Relaxed structures: GeZn2PSb

Hydrostatic pressure was applied to GeZn2PSb. The atoms and the lattice relaxed at each pressure.

GeZn2PSb (P4mm), unstable to distortion according to a learned potential, relaxed in PBE (Quantum ESPRESSO):
{"group": "P4mm", "cell": {"a": 3.967, "c": 7.145}, "sites": [["Ge", "1b", 0.5, 0.5, 0.9186], ["P", "1a", 0, 0, 0.8391], ["Sb", "1b", 0.5, 0.5, 0.3393], ["Zn", "2c", 0, 0.5, 0.6016]]}

GeZn2PSb (P4mm), at 1.5 GPa, relaxed in PBE (Quantum ESPRESSO):
{"group": "P4mm", "cell": {"a": 3.928, "c": 7.072}, "sites": [["Ge", "1b", 0.5, 0.5, 0.9191], ["P", "1a", 0, 0, 0.8429], ["Sb", "1b", 0.5, 0.5, 0.3355], ["Zn", "2c", 0, 0.5, 0.6013]]}

GeZn2PSb (P4mm), at 3 GPa, relaxed in PBE (Quantum ESPRESSO):
{"group": "P4mm", "cell": {"a": 3.89, "c": 7.016}, "sites": [["Ge", "1b", 0.5, 0.5, 0.9194], ["P", "1a", 0, 0, 0.8463], ["Sb", "1b", 0.5, 0.5, 0.3322], ["Zn", "2c", 0, 0.5, 0.6011]]}

GeZn2PSb (P4mm), at 6 GPa, relaxed in PBE (Quantum ESPRESSO):
{"group": "P4mm", "cell": {"a": 3.823, "c": 6.925}, "sites": [["Ge", "1b", 0.5, 0.5, 0.9193], ["P", "1a", 0, 0, 0.8526], ["Sb", "1b", 0.5, 0.5, 0.3269], ["Zn", "2c", 0, 0.5, 0.6007]]}
